Relaxed structures from a DFT study of the reaction Si-N + HCl → Si-Cl + H-N of one molecule with one Si-N bond in hydrogenated amorphous silicon carbonitride (SiCN:H) with 39% H (modelled as Si36N22C28H54)

They can include metastable forms, forms that only their symmetry keeps from distorting, and reference structures, such as a clean host or a free molecule. Many lattices were held, and may come from another functional. Learned potentials proposed many of the starting structures, and made any amorphous part.

A cell of the film with the gas or its products, at a minimum along the reaction's path (28 C, 1 Cl, 55 H, 22 N and 36 Si atoms), relaxed in r2SCAN+rVV10:
142
Lattice="11.5693 0.2679 -0.4327 0.2692 11.4984 0.0281 -0.4302 0.0328 11.6362" pbc="T T T"
Si 4.615 1.252 -0.164
C 7.879 11.435 -0.005
Si 8.904 1.173 0.328
C 5.331 6.89 0.299
N 5.022 2.908 0.431
H 8.349 3.582 0.454
H 0.496 3.502 0.638
H 0.518 5.321 0.626
H 11.348 8.531 0.725
H 3.497 9.741 0.697
C 0.263 2.457 0.818
Si 3.486 3.66 0.972
H 6.129 6.737 1.032
C 8.11 2.727 1.105
Si 3.65 6.812 1.083
C 0.687 8.88 1.129
H 4.745 10.692 1.097
Si 1.819 1.51 1.21
H 11.089 2.744 1.179
Si 0.351 10.721 1.199
Cl 8.08 8.863 1.317
C 5.344 11.588 1.278
C 10.206 0.377 1.575
Si 6.319 3.049 1.615
Si 7.125 10.885 1.667
N 1.811 11.423 1.861
H 10.781 1.234 1.95
C 3.39 5.205 1.974
H 8.635 2.948 2.052
H 6.343 4.473 2.054
C 2.979 2.376 2.295
H 3.933 8.993 2.335
H 11.549 6.84 2.395
C 3.433 8.035 2.521
Si 4.36 1.147 2.606
H 4.306 5.107 2.583
Si 1.6 8.442 2.708
H 5.829 8.906 2.679
N 5.783 2.077 2.976
N 8.069 11.643 3.017
N 6.243 9.715 3.15
Si 9.76 11.238 3.229
H 9.913 9.77 3.342
Si 2.115 5.46 3.415
C 0.892 6.864 3.357
Si 2.094 11.319 3.547
H 7.095 9.333 3.575
H 5.586 6.846 3.78
N 1.43 9.762 3.836
Si 2.116 2.635 3.91
N 1.162 4.082 3.89
Si 6.917 1.264 3.986
C 3.89 11.57 3.991
Si 4.21 7.331 4.119
N 1.043 1.26 4.151
H 7.23 3.401 4.337
H 0.613 6.987 4.413
Si 5.203 10.366 4.473
N 7.788 2.591 4.619
H 10.814 5.741 4.668
N 3.297 5.9 4.674
H 1.074 9.492 4.74
N 10.26 0.281 4.793
Si 11.383 1.613 4.915
N 10.522 3.121 4.892
H 5.429 4.408 4.899
H 8.461 5.539 5.137
C 5.895 0.328 5.231
Si 0.014 4.229 5.234
H 9.436 8.749 5.286
C 4.548 8.784 5.326
Si 4.156 1.089 5.498
C 3.238 2.778 5.457
Si 4.071 4.524 5.498
Si 8.968 3.164 5.726
H 3.631 9.044 5.872
H 8.283 9.896 5.994
C 8.523 4.947 6.057
H 5.273 8.419 6.072
C 9.262 9.422 6.132
H 6.465 0.227 6.159
H 1.478 10.131 6.235
H 0.704 8.528 6.344
Si 10.626 10.694 6.263
H 7.537 4.991 6.54
N 0.974 4.236 6.681
H 9.244 5.433 6.724
N 0.749 1.485 6.813
H 1.52 5.091 6.808
C 0.736 9.536 6.784
Si 1.926 2.8 6.896
N 3.804 0.29 6.972
H 9.218 8.813 7.041
H 4.529 10.877 7.048
N 4.151 4.915 7.176
N 8.7 2.392 7.294
H 4.239 5.887 7.456
H 7.946 2.987 7.658
H 5.546 2.846 7.945
H 7.317 11.161 7.871
C 10.627 11.59 7.933
H 2.82 8.623 8.328
Si 0.349 0.879 8.366
Si 8.86 1.104 8.445
Si 4.387 3.688 8.379
Si 1.618 9.507 8.426
Si 3.292 0.765 8.524
C 2.857 2.615 8.499
N 7.765 11.558 8.693
H 11.229 4.973 8.83
H 0.738 6.015 8.754
C 2.039 11.263 8.9
H 9.171 8.75 9.206
H 5.555 1.093 9.318
H 10.885 6.665 9.286
Si 10.872 10.421 9.454
N 0.261 2.198 9.555
H 4.743 4.352 9.65
C 0.108 5.654 9.573
N 0.555 8.909 9.691
C 4.665 0.656 9.779
H 6.613 9.525 9.832
C 9.332 9.517 9.979
H 5.191 11.098 9.977
Si 1.858 2.69 10.084
H 8.667 2.865 10.136
Si 7.741 10.472 10.085
C 9.073 1.844 10.203
Si 10.866 1.894 10.469
H 3.543 9.422 10.654
Si 1.903 11.26 10.729
H 9.535 8.968 10.903
Si 1.074 5.49 11.143
C 0.051 11.327 11.109
H 6.46 0.683 11.18
N 2.081 4.061 11.151
H 4.978 6.125 11.184
Si 1.311 8.513 11.245
C 2.351 1.346 11.282
C 2.715 9.701 11.314
H 5.094 7.875 11.432
N 1.968 6.929 11.476

A cell of the film after the reaction (28 C, 1 Cl, 55 H, 22 N and 36 Si atoms), relaxed in r2SCAN+rVV10:
142
Lattice="11.5693 0.2679 -0.4327 0.2692 11.4984 0.0281 -0.4302 0.0328 11.6362" pbc="T T T"
Si 4.615 1.251 -0.165
C 7.878 11.437 -0.008
Si 8.904 1.173 0.33
C 5.332 6.881 0.291
N 5.025 2.905 0.434
H 8.349 3.582 0.462
H 0.496 3.5 0.641
H 0.535 5.319 0.653
H 11.348 8.528 0.721
H 3.499 9.737 0.69
C 0.265 2.455 0.82
Si 3.488 3.657 0.971
H 6.129 6.728 1.026
C 8.111 2.725 1.112
Si 3.651 6.81 1.075
C 0.688 8.876 1.125
H 4.744 10.691 1.099
Si 1.82 1.508 1.208
H 11.091 2.74 1.181
Si 0.351 10.718 1.196
Cl 8.08 8.863 1.312
C 5.344 11.587 1.276
C 10.206 0.374 1.574
Si 6.32 3.048 1.622
Si 7.125 10.882 1.663
H 10.783 1.229 1.949
N 1.811 11.42 1.858
C 3.392 5.204 1.969
H 8.636 2.946 2.059
H 6.341 4.472 2.058
C 2.981 2.373 2.294
H 3.934 8.991 2.33
H 11.548 6.838 2.397
C 3.434 8.032 2.515
Si 4.361 1.144 2.606
H 4.309 5.109 2.577
Si 1.601 8.439 2.703
H 5.835 8.899 2.676
N 5.784 2.073 2.982
N 8.071 11.639 3.015
N 6.244 9.712 3.146
Si 9.761 11.235 3.228
H 9.915 9.767 3.343
Si 2.117 5.457 3.409
C 0.894 6.862 3.355
Si 2.093 11.316 3.544
H 7.097 9.337 3.572
H 5.588 6.843 3.773
N 1.43 9.759 3.832
Si 2.117 2.631 3.908
N 1.164 4.079 3.884
Si 6.918 1.253 3.987
C 3.888 11.566 3.988
N 1.043 1.256 4.149
Si 4.211 7.327 4.113
H 7.166 3.365 4.441
H 0.621 6.986 4.412
Si 5.199 10.36 4.468
N 7.785 2.573 4.64
H 10.815 5.741 4.658
N 3.299 5.895 4.669
H 1.082 9.485 4.738
N 10.255 0.282 4.793
Si 11.381 1.615 4.911
N 10.519 3.121 4.877
H 5.43 4.404 4.897
H 8.453 5.529 5.11
C 5.891 0.317 5.229
Si 0.013 4.228 5.224
H 9.438 8.745 5.288
C 4.545 8.778 5.32
Si 4.154 1.083 5.495
C 3.238 2.775 5.454
Si 4.071 4.521 5.495
Si 8.973 3.167 5.729
H 3.626 9.037 5.864
C 8.517 4.952 6.038
H 8.281 9.888 5.996
H 5.268 8.414 6.069
C 9.263 9.419 6.133
H 6.462 0.21 6.155
H 1.475 10.138 6.231
H 0.703 8.533 6.339
Si 10.623 10.695 6.263
H 7.53 4.995 6.518
N 0.972 4.238 6.673
H 9.234 5.453 6.698
N 0.744 1.489 6.81
H 1.52 5.093 6.793
C 0.735 9.54 6.78
Si 1.923 2.801 6.894
N 3.796 0.288 6.969
H 9.223 8.81 7.043
H 4.5 10.865 7.042
N 4.149 4.915 7.172
N 8.762 2.443 7.328
H 4.232 5.887 7.45
H 8.178 3.151 7.786
H 5.546 2.851 7.949
H 7.296 11.193 7.87
C 10.623 11.59 7.932
H 2.819 8.627 8.322
Si 0.344 0.882 8.364
Si 8.863 1.117 8.447
Si 4.385 3.69 8.378
Si 1.617 9.51 8.422
Si 3.289 0.767 8.521
C 2.854 2.617 8.497
N 7.766 11.572 8.687
H 0.704 5.945 8.755
H 11.156 4.968 8.896
C 2.036 11.265 8.897
H 9.168 8.75 9.207
H 5.549 1.11 9.315
H 10.892 6.689 9.305
Si 10.87 10.421 9.45
N 0.26 2.199 9.556
H 4.733 4.359 9.648
C 0.079 5.64 9.599
N 0.553 8.908 9.686
C 4.665 0.661 9.775
H 6.611 9.537 9.817
C 9.329 9.521 9.975
H 5.202 11.105 9.966
Si 1.857 2.689 10.082
H 8.672 2.872 10.149
Si 7.739 10.482 10.075
C 9.075 1.848 10.208
Si 10.869 1.893 10.47
H 3.543 9.421 10.646
Si 1.902 11.259 10.726
H 9.527 8.979 10.903
C 0.05 11.326 11.106
H 6.46 0.688 11.18
N 2.081 4.058 11.152
Si 1.072 5.485 11.153
H 4.974 6.111 11.182
Si 1.311 8.511 11.238
C 2.351 1.344 11.281
C 2.715 9.699 11.308
H 5.1 7.862 11.417
N 1.968 6.927 11.468

A cell of the film after the gas was taken out (28 C, 54 H, 22 N and 36 Si atoms), relaxed in r2SCAN+rVV10:
140
Lattice="11.5693 0.2679 -0.4327 0.2692 11.4984 0.0281 -0.4302 0.0328 11.6362" pbc="T T T"
H 5.525 7.94 -0.13
C 7.867 11.124 0.118
Si 8.805 1.047 0.317
H 8.256 3.461 0.281
C 5.363 6.968 0.349
N 4.947 3.055 0.396
H 0.444 5.433 0.54
H 0.389 3.522 0.569
H 11.401 8.522 0.72
H 3.548 9.817 0.712
C 0.174 2.477 0.782
C 7.999 2.657 0.99
Si 3.4 3.739 0.952
H 6.136 6.827 1.114
Si 3.657 6.852 1.09
C 0.716 8.903 1.132
H 4.791 10.883 1.071
C 5.053 0.323 1.234
Si 1.754 1.567 1.194
H 11.009 2.769 1.152
Si 0.336 10.734 1.202
C 10.155 0.355 1.562
Si 6.261 3.142 1.562
Si 6.981 11.084 1.825
N 1.775 11.478 1.849
H 10.695 1.25 1.901
H 8.568 2.908 1.904
H 6.419 4.573 1.943
C 3.345 5.258 1.972
C 2.893 2.462 2.276
H 3.99 9.009 2.331
H 11.541 6.91 2.414
C 3.445 8.073 2.509
Si 4.3 1.296 2.61
H 4.259 5.103 2.573
H 6.163 8.901 2.591
Si 1.625 8.485 2.719
N 6.361 9.842 2.92
N 7.771 0.43 2.968
N 5.7 2.274 2.983
Si 9.665 11.308 3.235
H 9.612 9.825 3.3
Si 2.092 5.516 3.436
C 0.883 6.926 3.382
Si 2.106 11.367 3.53
H 5.598 6.795 3.673
N 1.441 9.813 3.828
C 3.641 0.118 3.918
Si 2.072 2.689 3.913
N 1.121 4.139 3.911
Si 6.857 1.488 4
N 1.024 1.295 4.144
Si 4.266 7.354 4.064
H 7.296 3.665 4.29
Si 5.355 10.406 4.261
H 0.6 7.053 4.437
N 7.702 2.81 4.67
H 10.745 5.745 4.686
N 3.308 5.948 4.663
H 1.135 9.537 4.749
N 10.256 0.257 4.772
Si 11.359 1.61 4.907
N 10.48 3.112 4.919
H 5.424 4.455 4.98
C 5.903 0.411 5.166
Si -0.039 4.241 5.248
C 4.721 8.837 5.183
H 9.539 8.668 5.263
C 3.213 2.805 5.449
Si 4.149 1.093 5.471
Si 4.042 4.566 5.511
H 8.572 5.627 5.57
Si 8.942 3.162 5.801
H 3.839 9.148 5.761
H 5.479 8.494 5.906
H 8.338 9.776 5.928
H 6.513 0.248 6.062
C 9.331 9.345 6.098
H 1.527 10.165 6.241
Si 10.648 10.658 6.239
H 0.79 8.545 6.333
C 8.658 4.908 6.392
N 0.919 4.234 6.693
N 0.723 1.474 6.807
H 1.467 5.085 6.833
C 0.788 9.552 6.776
Si 1.89 2.805 6.881
N 3.807 0.321 6.965
H 7.718 4.936 6.958
H 9.295 8.745 7.013
H 4.508 10.896 7.029
H 9.459 5.25 7.057
N 8.515 2.125 7.184
N 4.051 4.974 7.189
H 7.552 2.464 7.326
H 4.163 5.949 7.451
C 10.623 11.532 7.928
H 5.485 2.939 7.982
H 7.189 11.02 7.968
H 2.882 8.68 8.326
Si 0.321 0.871 8.363
Si 8.801 0.954 8.43
Si 4.303 3.763 8.396
Si 1.662 9.539 8.424
Si 3.287 0.815 8.512
C 2.801 2.65 8.495
H 11.333 5.059 8.703
H 0.823 6.151 8.713
N 7.746 11.361 8.747
C 2.044 11.299 8.908
H 10.901 6.729 9.161
H 9.271 8.649 9.187
H 5.569 1.151 9.333
N 0.176 2.201 9.54
C 0.158 5.751 9.485
Si 10.9 10.387 9.453
H 4.634 4.435 9.668
N 0.616 8.922 9.694
C 4.662 0.742 9.785
H 6.653 9.306 9.873
C 9.4 9.394 9.988
H 5.16 11.182 10.014
Si 1.772 2.728 10.066
H 8.503 2.69 10.094
Si 7.771 10.261 10.129
C 8.984 1.704 10.187
Si 10.786 1.868 10.454
H 3.572 9.498 10.661
Si 1.899 11.302 10.737
H 9.662 8.826 10.886
N 1.993 4.108 11.129
Si 1.049 5.57 11.097
C 0.036 11.324 11.104
H 5.075 6.225 11.224
H 6.337 0.206 11.254
C 2.303 1.413 11.271
Si 1.361 8.557 11.255
C 2.75 9.765 11.335
Si 4.141 1.438 11.446
N 2 6.968 11.461

A cell of the film with the gas or its products, at a minimum along the reaction's path (28 C, 1 Cl, 55 H, 22 N and 36 Si atoms), relaxed in r2SCAN+rVV10:
142
Lattice="11.5693 0.2679 -0.4327 0.2692 11.4984 0.0281 -0.4302 0.0328 11.6362" pbc="T T T"
H 5.532 7.948 -0.182
C 7.903 11.159 0.107
Si 8.849 1.074 0.304
H 8.296 3.485 0.263
C 5.396 6.975 0.303
N 4.985 3.054 0.373
H 0.424 3.528 0.542
H 0.499 5.428 0.553
H 11.44 8.527 0.706
H 3.591 9.805 0.682
C 0.21 2.484 0.756
Si 3.438 3.745 0.925
C 8.043 2.68 0.973
H 11.045 2.777 1.127
Si 3.698 6.855 1.06
H 6.171 6.87 1.069
C 0.754 8.909 1.109
H 4.81 10.887 1.062
C 5.077 0.324 1.219
Si 1.791 1.576 1.17
Si 0.375 10.739 1.177
C 10.197 0.367 1.539
Si 6.298 3.154 1.539
Si 7.003 11.1 1.806
N 1.812 11.485 1.823
H 10.745 1.257 1.882
H 8.607 2.936 1.889
H 6.447 4.586 1.916
C 3.386 5.261 1.943
C 2.928 2.472 2.251
H 4.086 8.979 2.29
H 11.587 6.922 2.399
H 4.302 5.11 2.542
C 3.491 8.077 2.475
Si 4.335 1.313 2.587
Si 1.678 8.494 2.692
N 6.305 9.844 2.833
N 7.815 0.434 2.948
N 5.744 2.278 2.958
H 6.901 9.061 3.104
Si 9.708 11.324 3.21
H 9.651 9.836 3.269
Si 2.14 5.526 3.412
C 0.933 6.939 3.361
Si 2.143 11.376 3.503
H 5.653 6.801 3.65
N 1.484 9.822 3.803
C 3.675 0.135 3.89
Si 2.109 2.701 3.89
N 1.162 4.152 3.89
Si 6.895 1.493 3.983
Si 4.319 7.365 4.027
N 1.063 1.304 4.119
Si 5.363 10.425 4.23
H 7.332 3.672 4.272
H 0.658 7.067 4.417
N 7.746 2.817 4.642
N 3.36 5.956 4.632
N 10.297 0.263 4.747
H 10.781 5.753 4.665
H 1.192 9.539 4.726
Si 11.401 1.617 4.882
N 10.523 3.118 4.891
H 5.468 4.458 4.972
C 5.933 0.426 5.151
Si 0.001 4.251 5.226
H 9.549 8.693 5.229
C 4.76 8.849 5.153
C 3.248 2.814 5.426
Si 4.184 1.107 5.452
Si 4.082 4.577 5.493
H 8.604 5.635 5.59
H 3.875 9.146 5.736
Si 8.986 3.164 5.774
H 5.514 8.51 5.88
H 8.363 9.805 5.927
H 6.532 0.267 6.056
C 9.356 9.362 6.074
H 1.558 10.168 6.217
Si 10.684 10.664 6.215
H 0.82 8.548 6.308
C 8.702 4.894 6.391
N 0.957 4.242 6.673
N 0.76 1.479 6.784
H 1.511 5.089 6.812
C 0.82 9.554 6.752
N 3.831 0.323 6.937
Si 1.927 2.812 6.858
H 7.766 4.896 6.962
H 9.321 8.747 6.979
H 4.519 10.891 6.991
N 8.549 2.115 7.149
H 9.5 5.226 7.067
N 4.074 4.977 7.172
H 7.582 2.446 7.279
H 4.297 5.934 7.433
H 7.275 10.97 7.942
C 10.659 11.536 7.905
H 5.523 2.931 7.955
Cl 6.63 7.166 8.177
Si 0.359 0.874 8.338
H 2.917 8.683 8.303
Si 8.84 0.961 8.405
Si 4.345 3.762 8.37
Si 1.695 9.538 8.399
Si 3.32 0.815 8.488
C 2.84 2.65 8.47
H 11.301 5.049 8.744
H 0.791 6.12 8.699
N 7.783 11.366 8.73
C 2.077 11.3 8.884
H 6.591 8.155 9.034
H 10.899 6.728 9.19
H 9.28 8.669 9.164
H 5.601 1.146 9.309
Si 10.937 10.391 9.43
N 0.212 2.206 9.514
C 0.146 5.742 9.498
H 4.681 4.425 9.645
N 0.645 8.923 9.669
C 4.695 0.738 9.764
H 6.675 9.362 9.92
Si 1.811 2.733 10.039
C 9.43 9.401 9.973
H 5.191 11.178 9.995
H 8.54 2.701 10.067
Si 7.832 10.309 10.135
C 9.02 1.714 10.162
Si 10.823 1.874 10.428
H 3.599 9.497 10.625
Si 1.935 11.305 10.714
H 9.698 8.82 10.861
N 2.029 4.111 11.103
Si 1.08 5.571 11.087
C 0.07 11.329 11.079
H 6.378 0.24 11.234
C 2.337 1.417 11.246
H 5.117 6.227 11.184
Si 1.395 8.557 11.23
C 2.784 9.766 11.306
Si 4.174 1.438 11.425
N 2.032 6.97 11.435

A cell of the film with the gas or its products, at a minimum along the reaction's path (28 C, 1 Cl, 55 H, 22 N and 36 Si atoms), relaxed in r2SCAN+rVV10:
142
Lattice="11.5693 0.2679 -0.4327 0.2692 11.4984 0.0281 -0.4302 0.0328 11.6362" pbc="T T T"
H 8.217 3.312 0.233
H 5.61 7.954 0.155
C 7.904 10.908 0.23
Si 8.791 0.911 0.27
H 8.567 8.222 0.311
N 4.965 3.01 0.406
H 0.416 5.41 0.422
C 5.382 6.925 0.434
H 0.386 3.483 0.535
H 11.366 8.486 0.627
H 3.539 9.783 0.692
C 0.175 2.44 0.759
Si 3.413 3.697 0.935
C 7.974 2.515 0.953
H 4.811 10.838 1.05
H 11.025 2.735 1.143
Si 3.652 6.812 1.076
C 0.693 8.856 1.068
C 5.067 0.276 1.232
Si 1.762 1.527 1.164
H 6.086 6.627 1.218
Si 0.337 10.686 1.16
C 10.154 0.294 1.524
Si 6.277 3.066 1.582
H 10.68 1.206 1.836
H 8.583 2.761 1.843
N 1.767 11.436 1.808
C 3.344 5.214 1.944
Si 6.962 11.032 1.875
H 6.484 4.489 1.955
C 2.903 2.413 2.249
H 4.012 8.934 2.294
H 11.529 6.851 2.361
H 4.262 5.078 2.543
C 3.412 8.036 2.483
Si 4.3 1.248 2.605
Si 1.596 8.443 2.668
N 6.232 9.767 2.849
N 7.792 0.362 2.999
N 5.717 2.205 3.011
H 6.803 8.96 3.102
Si 9.69 11.264 3.217
C 0.87 6.879 3.326
H 9.648 9.776 3.27
Si 2.096 5.479 3.385
Si 2.067 11.325 3.492
H 5.576 6.765 3.653
N 1.137 4.099 3.837
N 1.376 9.777 3.77
Si 2.073 2.645 3.874
C 3.859 11.563 3.915
Si 6.854 1.378 4.039
Si 4.24 7.319 4.033
N 1.008 1.262 4.104
Si 5.27 10.346 4.228
H 0.588 7.007 4.38
H 10.781 5.742 4.589
N 3.29 5.906 4.628
H 1.079 9.497 4.693
N 10.474 3.117 4.764
N 10.526 11.732 4.775
Si 11.339 1.608 4.86
N 7.661 2.63 4.88
H 6.946 3.366 4.917
H 5.408 4.424 4.941
C 5.846 0.292 5.119
Si -0.03 4.223 5.143
H 8.464 5.624 5.102
H 9.584 8.673 5.159
C 4.674 8.785 5.169
Si 4.133 1.033 5.445
C 3.205 2.761 5.415
Si 4.021 4.529 5.477
Si 9.002 3.258 5.743
H 3.799 9.09 5.76
H 5.442 8.455 5.886
C 8.597 5.058 6.029
H 6.743 11.571 6.014
C 9.435 9.254 6.075
H 8.407 9.632 6.085
H 1.584 10.153 6.194
Si 10.689 10.628 6.205
H 0.844 8.535 6.296
N 0.901 4.205 6.614
H 7.654 5.093 6.59
H 9.354 5.571 6.634
C 0.843 9.546 6.732
N 0.701 1.47 6.768
Si 1.88 2.786 6.84
H 1.425 5.068 6.772
H 9.561 8.563 6.917
N 3.845 0.302 6.969
N 4.036 4.951 7.15
H 4.632 10.924 7.062
N 9.145 2.589 7.349
H 4.145 5.929 7.4
H 6.674 1.067 7.64
N 7.444 0.415 7.775
H 9.818 3.174 7.859
C 10.64 11.503 7.889
H 5.48 2.94 7.971
Si 0.335 0.848 8.325
Si 8.919 1.132 8.273
H 2.916 8.668 8.322
H 7.368 11.094 8.296
Si 4.291 3.755 8.371
Si 1.693 9.525 8.391
Si 3.308 0.808 8.503
C 2.79 2.634 8.464
H 1.003 6.115 8.65
H 8.867 9.325 8.801
C 2.062 11.288 8.881
H -0.1 4.77 8.991
H 11.027 6.708 8.985
H 5.598 1.224 9.363
C 0.281 5.721 9.373
Si 10.908 10.381 9.403
N 0.173 2.169 9.528
H 4.6 4.438 9.643
N 0.627 8.908 9.648
Cl 6.391 8.88 9.722
C 4.705 0.745 9.775
C 9.385 9.352 9.769
H 9.782 8.332 9.882
Si 1.779 2.694 10.048
H 5.238 11.188 9.958
C 8.964 1.62 10.142
H 8.454 2.597 10.104
Si 10.778 1.822 10.441
H 3.587 9.461 10.649
Si 1.91 11.271 10.709
Si 1.078 5.538 11.035
Si 7.996 9.395 11.008
N 2.006 4.068 11.111
C 0.041 11.291 11.07
C 2.322 1.377 11.246
H 5.117 6.32 11.195
Si 1.369 8.524 11.211
H 6.684 11.268 11.178
C 2.754 9.733 11.309
Si 4.167 1.4 11.445
N 2.014 6.936 11.425

A cell of the film after the reaction (28 C, 1 Cl, 55 H, 22 N and 36 Si atoms), relaxed in r2SCAN+rVV10:
142
Lattice="11.5693 0.2679 -0.4327 0.2692 11.4984 0.0281 -0.4302 0.0328 11.6362" pbc="T T T"
H 5.588 7.943 0.09
H 8.213 3.312 0.226
C 7.901 10.908 0.227
Si 8.788 0.911 0.267
H 8.516 8.212 0.307
N 4.96 3.015 0.404
H 0.402 5.418 0.402
C 5.379 6.925 0.423
H 0.38 3.485 0.531
H 11.371 8.488 0.632
H 3.542 9.786 0.691
C 0.17 2.442 0.757
C 7.97 2.516 0.948
Si 3.408 3.701 0.934
H 4.809 10.842 1.049
H 11.019 2.738 1.141
Si 3.652 6.813 1.075
C 0.696 8.859 1.069
C 5.064 0.28 1.231
Si 1.758 1.531 1.163
H 6.092 6.677 1.215
Si 0.336 10.689 1.16
C 10.152 0.295 1.522
Si 6.274 3.071 1.578
H 10.676 1.208 1.834
H 8.58 2.763 1.837
N 1.765 11.44 1.808
H 6.483 4.494 1.948
C 3.342 5.217 1.944
Si 6.959 11.036 1.873
C 2.899 2.417 2.248
H 4.015 8.937 2.294
H 11.529 6.857 2.357
H 4.26 5.077 2.544
C 3.415 8.038 2.482
Si 4.297 1.252 2.604
Si 1.599 8.447 2.668
N 6.232 9.772 2.85
N 7.789 0.367 2.996
N 5.713 2.211 3.008
H 6.806 8.967 3.105
Si 9.686 11.267 3.215
C 0.869 6.883 3.324
H 9.642 9.779 3.266
Si 2.094 5.482 3.385
Si 2.066 11.329 3.492
H 5.577 6.766 3.656
N 1.133 4.103 3.835
N 1.377 9.78 3.77
Si 2.069 2.649 3.874
C 3.859 11.568 3.915
Si 6.851 1.385 4.035
Si 4.241 7.322 4.034
N 1.006 1.265 4.104
Si 5.27 10.352 4.229
H 0.585 7.011 4.378
H 10.774 5.741 4.587
N 3.288 5.91 4.628
H 1.081 9.5 4.692
N 10.471 3.116 4.766
N 10.525 11.731 4.774
Si 11.337 1.608 4.86
N 7.659 2.64 4.87
H 6.945 3.376 4.909
H 5.405 4.428 4.946
C 5.845 0.3 5.118
Si -0.035 4.224 5.142
H 8.463 5.628 5.123
H 9.563 8.686 5.144
C 4.675 8.789 5.169
Si 4.133 1.039 5.445
C 3.201 2.765 5.415
Si 4.017 4.534 5.479
Si 8.998 3.256 5.744
H 3.8 9.094 5.761
H 5.443 8.46 5.886
C 8.601 5.055 6.045
H 6.745 11.585 6.012
C 9.435 9.251 6.073
H 8.407 9.628 6.11
H 1.585 10.159 6.193
Si 10.689 10.625 6.203
H 0.851 8.538 6.293
N 0.895 4.206 6.613
H 7.662 5.09 6.613
H 9.364 5.561 6.648
C 0.845 9.548 6.73
N 0.697 1.469 6.769
Si 1.875 2.787 6.839
H 1.42 5.068 6.77
H 9.58 8.546 6.9
N 3.848 0.309 6.97
H 4.638 10.932 7.065
N 4.027 4.957 7.151
N 9.13 2.577 7.348
H 4.134 5.935 7.401
H 6.652 0.997 7.691
N 7.451 0.374 7.777
H 9.789 3.17 7.867
C 10.638 11.495 7.89
H 5.475 2.949 7.971
Si 0.332 0.847 8.326
Si 8.914 1.119 8.272
H 2.921 8.674 8.317
H 7.421 11.018 8.27
Si 4.285 3.761 8.372
Si 1.696 9.529 8.389
Si 3.307 0.814 8.503
C 2.786 2.638 8.464
H 1.032 6.127 8.645
H 8.936 9.165 8.833
C 2.062 11.291 8.881
H -0.075 4.78 8.964
H 11.044 6.715 8.959
H 5.593 1.244 9.367
C 0.299 5.73 9.356
Si 10.908 10.377 9.405
N 0.169 2.17 9.527
H 4.593 4.444 9.645
N 0.632 8.91 9.646
Cl 6.398 8.904 9.687
C 4.704 0.754 9.774
C 9.414 9.316 9.81
Si 1.774 2.696 10.047
H 9.864 8.337 10.034
H 5.247 11.199 9.953
C 8.96 1.618 10.138
H 8.45 2.594 10.098
Si 10.774 1.821 10.44
H 3.588 9.466 10.646
Si 1.908 11.273 10.709
Si 1.077 5.543 11.026
Si 7.987 9.392 11.005
N 2 4.071 11.11
C 0.04 11.291 11.069
C 2.318 1.38 11.246
H 5.12 6.281 11.214
Si 1.371 8.527 11.211
H 6.681 11.271 11.176
C 2.756 9.737 11.308
Si 4.163 1.404 11.444
N 2.013 6.937 11.425
